Relaxed structures: I-4 ZnGa2S4(100) on Ia-3 In2O3(100)

2 cells of ZnGa2S4(100) on 1 of In2O3(100), with [001] along [001]; the film is strained by −1.8% and −3.9% in the plane and +3.1% along its normal. The learned potential PET-MAD placed the film on the substrate, for up to three pairs of terminations. DFT then relaxed up to 6 Å on each side of the interface, with the rest of the substrate held and the rest of the film rigid, and the same atoms of each slab alone.

The interface (28 Ga, 64 In, 96 O, 56 S and 14 Zn atoms), relaxed in r2SCAN+rVV10:
258
Lattice="10.1503 0 0 0 10.1503 0 0 0 56" pbc="T T F"
O 6.409 3.886 7.084
O 8.836 6.259 7.084
In 5.575 2.577 8.292
In 7.619 5.078 8.316
In 9.663 7.572 8.293
In 2.544 0 8.845
O 3.721 1.761 8.986
O 1.368 8.387 8.984
O 8.963 3.626 9.327
O 6.267 6.527 9.324
O 8.681 9.07 9.348
O 6.556 1.081 9.351
O 1.162 1.143 9.831
O 3.92 9.009 9.837
O 6.185 3.774 9.934
O 9.039 6.376 9.931
In 7.704 2.471 10.596
In 7.526 7.684 10.594
In 5.189 0.315 10.698
In 2.545 2.448 10.748
In 2.536 7.704 10.749
In 10.041 9.839 10.698
In 9.93 4.764 10.779
In 5.3 5.39 10.776
O 3.901 3.886 11.612
O 1.177 6.267 11.614
O 9.044 1.218 11.698
O 6.186 8.935 11.698
O 3.561 1.08 12.003
O 1.169 3.529 11.951
O 3.909 6.622 11.951
O 1.516 9.072 12.003
O 8.54 3.906 12.131
O 6.691 6.246 12.129
O 6.309 1.545 12.155
O 8.921 8.608 12.155
In 7.613 0.001 12.914
In 2.538 5.075 12.86
In 4.769 2.532 13.217
In 9.796 2.534 13.234
In 0.306 7.62 13.218
In 5.43 7.617 13.233
In 2.538 0 13.577
In 7.613 5.076 13.607
O 1.201 1.568 14.336
O 6.276 3.507 14.336
O 8.949 6.643 14.336
O 3.874 8.582 14.336
O 8.582 1.111 14.426
O 3.507 3.964 14.426
O 1.568 6.186 14.426
O 6.643 9.04 14.426
O 3.964 1.201 14.793
O 9.04 3.874 14.793
O 6.186 6.276 14.793
O 1.111 8.949 14.793
In 0 0.34 15.762
In 2.538 2.538 15.762
In 7.613 2.538 15.762
In 5.075 4.735 15.762
In 0 5.415 15.762
In 2.538 7.613 15.762
In 7.613 7.613 15.762
In 5.075 9.81 15.762
O 6.186 1.201 16.732
O 1.111 3.874 16.732
O 3.964 6.276 16.732
O 9.04 8.949 16.732
O 1.568 1.111 17.099
O 6.643 3.964 17.099
O 8.582 6.186 17.099
O 3.507 9.04 17.099
O 8.949 1.568 17.189
O 3.874 3.507 17.189
O 1.201 6.643 17.189
O 6.276 8.582 17.189
In 7.613 0 17.96
In 2.538 5.075 17.96
In 0.34 2.538 18.3
In 5.415 2.538 18.3
In 4.735 7.613 18.3
In 9.81 7.613 18.3
In 2.538 0 18.64
In 7.613 5.075 18.64
O 3.874 1.568 19.411
O 8.949 3.507 19.411
O 6.276 6.643 19.411
O 1.201 8.582 19.411
O 6.643 1.111 19.501
O 1.568 3.964 19.501
O 3.507 6.186 19.501
O 8.582 9.04 19.501
O 1.111 1.201 19.868
O 6.186 3.874 19.868
O 9.04 6.276 19.868
O 3.964 8.949 19.868
In 5.075 0.34 20.837
In 2.538 2.538 20.837
In 7.613 2.538 20.837
In 0 4.735 20.837
In 5.075 5.415 20.837
In 2.538 7.613 20.837
In 7.613 7.613 20.837
In 0 9.81 20.837
O 9.04 1.201 21.807
O 3.964 3.874 21.807
O 1.111 6.276 21.807
O 6.186 8.949 21.807
O 3.507 1.111 22.174
O 8.582 3.964 22.174
O 6.643 6.186 22.174
O 1.568 9.04 22.174
O 6.276 1.568 22.264
O 1.201 3.507 22.264
O 3.874 6.643 22.264
O 8.949 8.582 22.264
In 2.536 5.076 23.006
In 7.611 10.147 23.005
In 4.713 2.516 23.375
In 9.847 2.528 23.385
In 0.36 7.636 23.379
In 5.379 7.623 23.393
In 7.612 5.08 23.739
In 2.542 10.146 23.722
O 8.631 1.087 24.503
O 1.248 1.571 24.486
O 3.466 3.911 24.5
O 1.611 6.243 24.501
O 3.833 8.572 24.508
O 6.593 9.06 24.522
O 6.233 3.519 24.622
O 8.984 6.643 24.633
O 4.006 1.172 24.93
O 1.078 8.974 24.931
O 8.994 3.912 24.956
O 6.224 6.245 24.977
In 7.568 2.39 25.776
In 4.883 4.773 25.828
In 0.184 5.378 25.822
In 7.657 7.764 25.813
In 0.068 0.385 25.96
In 2.648 2.432 26.022
In 2.423 7.714 26.035
In 5.015 9.775 25.98
O 6.287 1.083 26.824
O 1.168 3.822 26.756
O 3.899 6.312 26.812
O 8.943 9.09 26.814
O 8.94 1.811 27.207
O 1.535 1.126 27.32
O 3.915 3.603 27.283
O 1.16 6.538 27.286
O 6.311 8.367 27.272
O 3.545 9.018 27.335
In 7.638 0.034 27.978
In 2.516 5.051 28.092
In 0.423 2.562 28.319
In 4.655 7.584 28.323
S 8.931 6.563 29.405
S 6.125 3.574 29.517
O 1.228 4.052 29.54
O 3.894 6.059 29.59
S 8.904 1.213 29.943
S 6.225 8.979 29.971
Zn 0.105 5.143 30.624
Ga 4.881 5.018 30.73
Ga 7.518 2.749 30.996
Ga 7.655 7.32 30.968
Zn 9.748 0.084 31.658
Ga 5.358 10.03 31.685
S 3.585 3.756 32.225
S 8.902 3.99 32.297
S 6.207 6.141 32.259
S 1.289 6.486 32.31
S 1.288 1.318 32.434
S 3.636 8.867 32.38
S 6.488 1.444 32.647
S 8.547 8.684 32.629
Ga 2.469 5.107 33.648
Ga 10.054 2.661 33.722
Zn 5.062 7.487 33.737
Zn 4.913 2.706 33.78
Ga 10.081 7.5 33.792
Ga 2.449 10.149 33.869
S 8.783 1.281 35.053
S 1.291 3.79 35.092
S 6.342 3.927 35.124
S 8.709 6.249 35.091
S 6.309 8.946 35.102
S 3.649 1.352 35.21
S 3.646 6.374 35.151
S 1.246 8.762 35.17
Ga 4.975 0.011 36.482
Zn 10.105 0.014 36.484
Ga 7.544 2.55 36.481
Ga 4.975 5.087 36.482
Zn 10.105 5.089 36.484
Ga 7.544 7.625 36.481
S 6.335 1.205 37.849
S 1.263 1.361 37.835
S 3.662 3.772 37.789
S 6.335 6.28 37.849
S 1.263 6.436 37.835
S 3.662 8.847 37.789
S 8.737 3.864 37.897
S 8.737 8.939 37.897
Ga 2.469 0.013 39.203
Ga 10.05 2.549 39.204
Zn 5.03 2.551 39.206
Ga 2.469 5.088 39.203
Zn 5.03 7.626 39.206
Ga 10.05 7.624 39.204
S 8.738 1.235 40.511
S 8.738 6.31 40.511
S 3.662 1.326 40.62
S 1.26 3.743 40.571
S 6.338 3.899 40.557
S 3.662 6.401 40.62
S 1.26 8.818 40.571
S 6.338 8.974 40.557
Ga 4.975 0.011 41.926
Zn 10.105 0.014 41.928
Ga 7.544 2.55 41.925
Ga 4.975 5.087 41.926
Zn 10.105 5.089 41.928
Ga 7.544 7.625 41.925
S 3.649 3.77 43.216
S 3.649 8.846 43.216
S 6.333 1.2 43.294
S 1.26 1.365 43.277
S 8.741 3.863 43.34
S 6.333 6.275 43.294
S 1.26 6.44 43.277
S 8.741 8.938 43.34
Ga 2.456 0.002 44.633
Zn 5.016 2.578 44.627
Ga 2.456 5.077 44.633
Zn 5.016 7.653 44.627
Ga 10.038 2.527 44.66
Ga 10.038 7.602 44.66
S 8.674 1.307 45.986
S 1.278 3.731 46.018
S 6.405 3.792 46.012
S 8.674 6.382 45.986
S 1.278 8.806 46.018
S 6.405 8.867 46.012
S 3.634 1.333 46.067
S 3.634 6.408 46.067
Ga 5.368 0.333 47.066
Ga 5.368 5.408 47.066
Zn 9.744 4.792 47.173
Zn 9.744 9.867 47.173
Ga 7.613 2.576 47.665
Ga 7.613 7.652 47.665
S 6.131 1.327 48.817
S 6.131 6.402 48.817
S 8.955 3.755 48.917
S 8.955 8.831 48.917

The strained slab of I-4 ZnGa2S4(100) alone (28 Ga, 56 S and 14 Zn atoms), relaxed in r2SCAN+rVV10:
98
Lattice="10.1503 0 0 0 10.1503 0 0 0 33.6" pbc="T T F"
S 8.966 1.35 7.083
S 8.966 6.426 7.084
S 6.13 3.771 7.197
S 6.13 8.847 7.197
Ga 7.616 2.52 8.331
Ga 7.616 7.596 8.332
Zn 9.734 0.293 8.833
Zn 9.734 5.368 8.833
Ga 5.374 4.767 8.948
Ga 5.374 9.842 8.948
S 3.631 3.767 9.939
S 3.631 8.842 9.939
S 6.398 1.31 9.999
S 1.272 1.365 9.99
S 8.668 3.789 10.03
S 1.272 6.44 9.99
S 6.398 6.385 9.998
S 8.668 8.864 10.03
Ga 10.037 2.572 11.35
Ga 10.037 7.647 11.35
Ga 2.453 0.02 11.375
Zn 5.008 2.518 11.385
Ga 2.453 5.095 11.375
Zn 5.007 7.593 11.385
S 8.738 1.233 12.667
S 1.259 3.735 12.732
S 6.33 3.901 12.71
S 8.738 6.308 12.667
S 1.259 8.81 12.732
S 6.33 8.976 12.71
S 3.639 1.329 12.797
S 3.639 6.404 12.797
Ga 4.973 0.012 14.081
Zn 10.104 0.014 14.083
Ga 7.543 2.551 14.08
Ga 4.973 5.087 14.081
Zn 10.104 5.089 14.083
Ga 7.543 7.626 14.08
S 6.334 1.206 15.448
S 1.262 1.362 15.434
S 3.661 3.773 15.388
S 6.334 6.281 15.448
S 1.262 6.437 15.434
S 3.661 8.848 15.388
S 8.735 3.864 15.496
S 8.735 8.939 15.496
Ga 2.468 0.013 16.802
Ga 10.049 2.55 16.803
Zn 5.029 2.552 16.805
Ga 2.468 5.088 16.802
Zn 5.029 7.627 16.805
Ga 10.049 7.625 16.803
S 8.736 1.235 18.11
S 8.736 6.31 18.11
S 3.66 1.327 18.219
S 1.258 3.743 18.17
S 6.337 3.9 18.156
S 3.66 6.402 18.219
S 1.258 8.818 18.17
S 6.337 8.975 18.156
Ga 4.973 0.012 19.525
Zn 10.104 0.014 19.527
Ga 7.543 2.551 19.524
Ga 4.973 5.087 19.525
Zn 10.104 5.089 19.527
Ga 7.543 7.626 19.524
S 3.648 3.771 20.815
S 3.648 8.846 20.815
S 6.332 1.2 20.893
S 1.258 1.365 20.876
S 8.74 3.864 20.939
S 6.332 6.276 20.893
S 1.258 6.441 20.876
S 8.74 8.939 20.939
Ga 2.454 0.003 22.232
Zn 5.015 2.578 22.226
Ga 2.454 5.078 22.232
Zn 5.015 7.654 22.226
Ga 10.037 2.527 22.259
Ga 10.037 7.603 22.259
S 8.672 1.307 23.585
S 1.276 3.732 23.617
S 6.404 3.793 23.611
S 8.672 6.382 23.585
S 1.276 8.807 23.617
S 6.404 8.868 23.611
S 3.632 1.334 23.666
S 3.632 6.409 23.666
Ga 5.367 0.334 24.665
Ga 5.367 5.409 24.665
Zn 9.743 4.793 24.772
Zn 9.743 9.868 24.772
Ga 7.612 2.577 25.264
Ga 7.612 7.652 25.264
S 6.13 1.328 26.416
S 6.13 6.403 26.416
S 8.954 3.756 26.516
S 8.954 8.831 26.516

The interface (28 Ga, 64 In, 96 O, 56 S and 14 Zn atoms), relaxed in r2SCAN+rVV10:
258
Lattice="10.1503 0 0 0 10.1503 0 0 0 56" pbc="T T F"
O 9.063 6.175 6.98
In 9.81 7.582 8.188
In 8.007 5.124 8.397
In 4.911 7.549 8.506
O 1.586 8.314 8.632
In 2.464 0.05 8.72
O 6.762 7.004 8.74
O 3.758 1.6 9.085
O 9.254 3.575 9.195
O 6.848 0.972 9.279
O 3.711 6.112 9.286
O 8.887 9.05 9.276
O 6.502 4.15 9.468
O 4.015 9.008 9.586
O 1.096 1.173 9.729
O 9.12 6.37 9.858
In 7.719 2.528 10.306
In 5.231 0.528 10.42
In 2.558 7.486 10.533
In 5.186 5.231 10.619
In 7.685 7.775 10.583
In 2.567 2.405 10.651
In 10.044 4.728 10.731
In 10.078 9.917 10.704
O 3.969 3.799 11.522
O 1.167 6.225 11.541
O 6.163 8.992 11.501
O 9.011 1.278 11.593
O 6.661 6.248 11.839
O 1.588 8.976 11.786
O 3.58 1.018 11.901
O 1.238 3.496 11.894
O 6.303 1.668 11.962
O 8.538 3.937 11.964
O 3.912 6.586 11.987
O 8.939 8.676 12.118
In 7.537 0.091 12.764
In 2.576 5.068 12.773
In 4.767 2.494 13.121
In 9.784 2.545 13.119
In 0.34 7.61 13.102
In 5.429 7.638 13.07
In 7.593 5.089 13.437
In 2.547 10.12 13.427
O 1.201 1.568 14.2
O 6.276 3.507 14.2
O 8.949 6.643 14.2
O 3.874 8.582 14.2
O 8.582 1.111 14.29
O 3.507 3.964 14.29
O 1.568 6.186 14.29
O 6.643 9.04 14.29
O 3.964 1.201 14.657
O 9.04 3.874 14.657
O 6.186 6.276 14.657
O 1.111 8.949 14.657
In 0 0.34 15.627
In 2.538 2.538 15.627
In 7.613 2.538 15.627
In 5.075 4.735 15.627
In 0 5.415 15.627
In 2.538 7.613 15.627
In 7.613 7.613 15.627
In 5.075 9.81 15.627
O 6.186 1.201 16.596
O 1.111 3.874 16.596
O 3.964 6.276 16.596
O 9.04 8.949 16.596
O 1.568 1.111 16.963
O 6.643 3.964 16.963
O 8.582 6.186 16.963
O 3.507 9.04 16.963
O 8.949 1.568 17.054
O 3.874 3.507 17.054
O 1.201 6.643 17.054
O 6.276 8.582 17.054
In 7.613 0 17.824
In 2.538 5.075 17.824
In 0.34 2.538 18.164
In 5.415 2.538 18.164
In 4.735 7.613 18.164
In 9.81 7.613 18.164
In 2.538 0 18.505
In 7.613 5.075 18.505
O 3.874 1.568 19.275
O 8.949 3.507 19.275
O 6.276 6.643 19.275
O 1.201 8.582 19.275
O 6.643 1.111 19.365
O 1.568 3.964 19.365
O 3.507 6.186 19.365
O 8.582 9.04 19.365
O 1.111 1.201 19.732
O 6.186 3.874 19.732
O 9.04 6.276 19.732
O 3.964 8.949 19.732
In 5.075 0.34 20.702
In 2.538 2.538 20.702
In 7.613 2.538 20.702
In 0 4.735 20.702
In 5.075 5.415 20.702
In 2.538 7.613 20.702
In 7.613 7.613 20.702
In 0 9.81 20.702
O 9.04 1.201 21.671
O 3.964 3.874 21.671
O 1.111 6.276 21.671
O 6.186 8.949 21.671
O 3.507 1.111 22.039
O 8.582 3.964 22.039
O 6.643 6.186 22.039
O 1.568 9.04 22.039
O 6.276 1.568 22.129
O 1.201 3.507 22.129
O 3.874 6.643 22.129
O 8.949 8.582 22.129
In 7.605 0.039 22.899
In 2.554 5.07 22.901
In 4.714 2.511 23.245
In 9.819 2.55 23.248
In 0.362 7.608 23.219
In 5.383 7.661 23.221
In 7.592 5.096 23.569
In 2.598 10.085 23.577
O 1.218 1.513 24.283
O 6.255 3.546 24.257
O 3.839 8.519 24.344
O 1.584 6.204 24.394
O 6.572 9.159 24.387
O 3.459 3.896 24.46
O 8.939 6.675 24.484
O 8.579 1.187 24.553
O 1.104 8.89 24.744
O 4.002 1.169 24.821
O 9.027 3.93 24.822
O 6.205 6.341 24.761
In 7.577 7.795 25.646
In 0.08 0.247 25.691
In 4.997 4.856 25.67
In 0.105 5.443 25.673
In 2.535 2.393 25.792
In 7.545 2.629 25.761
In 4.902 9.671 25.945
In 2.468 7.682 25.991
O 1.037 3.833 26.676
O 3.755 6.128 26.695
O 8.996 9.072 26.677
O 6.127 1.21 26.847
O 6.516 4.061 26.914
O 1.327 1.138 27.103
O 6.328 8.529 27.103
O 3.265 9.22 27.066
O 0.995 6.543 27.23
O 3.664 3.411 27.335
In 7.585 10.103 27.745
O 8.537 1.896 27.834
In 2.379 5.066 27.843
In 0.3 2.539 28.139
In 5.426 2.733 28.09
O 1.463 3.667 29.547
S 3.921 6.708 29.633
S 3.838 1.341 29.697
S 6.694 4.23 29.795
S 6.493 9.13 29.885
Ga 2.513 2.861 30.786
Ga 5.153 5.336 30.975
Ga 5.189 0.286 31.107
Ga 2.954 7.602 31.367
Zn 7.387 3.068 31.527
Zn 7.459 8.111 31.562
S 1.278 1.546 32.319
S 3.859 3.987 32.294
S 1.258 6.571 32.39
S 9.091 4.21 32.503
S 9.123 9.271 32.529
S 6.278 6.561 32.636
S 3.98 9.13 32.58
S 6.29 1.55 32.708
Zn 2.607 0.367 33.807
Ga 0.153 2.809 33.813
Zn 2.693 5.282 33.797
Ga 7.737 0.302 33.918
Ga 7.712 5.361 33.907
Ga 0.158 7.899 33.89
S 9.108 1.499 35.243
S 3.973 1.64 35.205
S 6.375 4.027 35.168
S 9.087 6.554 35.248
S 3.96 6.685 35.193
S 6.39 9.109 35.167
S 1.312 4.133 35.252
S 1.315 9.238 35.282
Ga 5.191 0.288 36.572
Ga 2.622 2.825 36.573
Zn 7.752 2.827 36.575
Ga 5.191 5.363 36.572
Ga 2.622 7.9 36.573
Zn 7.752 7.902 36.575
S 1.309 1.51 37.88
S 3.982 4.018 37.94
S 9.061 4.174 37.926
S 1.309 6.585 37.88
S 3.982 9.093 37.94
S 9.061 9.249 37.926
S 6.384 1.601 37.988
S 6.384 6.677 37.988
Zn 2.677 0.289 39.297
Ga 7.697 0.287 39.295
Ga 0.116 2.826 39.294
Zn 2.677 5.364 39.297
Ga 7.697 5.362 39.295
Ga 0.116 7.901 39.294
S 3.986 1.637 40.648
S 6.385 4.048 40.602
S 3.986 6.712 40.648
S 6.385 9.123 40.602
S 9.057 1.48 40.662
S 1.309 4.139 40.711
S 9.057 6.556 40.662
S 1.309 9.214 40.711
Ga 5.191 0.288 42.016
Ga 2.622 2.825 42.017
Zn 7.752 2.827 42.02
Ga 5.191 5.363 42.016
Ga 2.622 7.9 42.017
Zn 7.752 7.902 42.02
S 1.296 1.508 43.307
S 1.296 6.583 43.307
S 6.388 1.601 43.431
S 3.98 4.013 43.385
S 9.057 4.178 43.368
S 6.388 6.676 43.431
S 3.98 9.088 43.385
S 9.057 9.253 43.368
Zn 2.663 0.316 44.718
Ga 0.103 2.815 44.724
Zn 2.663 5.391 44.718
Ga 0.103 7.89 44.724
Ga 7.685 0.265 44.751
Ga 7.685 5.34 44.751
S 4.052 1.53 46.103
S 9.075 1.469 46.109
S 6.321 4.12 46.077
S 9.075 6.544 46.109
S 4.052 6.605 46.103
S 6.321 9.195 46.077
S 1.281 4.146 46.158
S 1.281 9.221 46.158
Ga 3.015 3.146 47.157
Ga 3.015 8.222 47.157
Zn 7.391 2.53 47.264
Zn 7.391 7.606 47.264
Ga 5.26 0.314 47.756
Ga 5.26 5.389 47.756
S 3.778 4.14 48.908
S 3.778 9.215 48.908
S 6.602 1.493 49.008
S 6.602 6.569 49.008
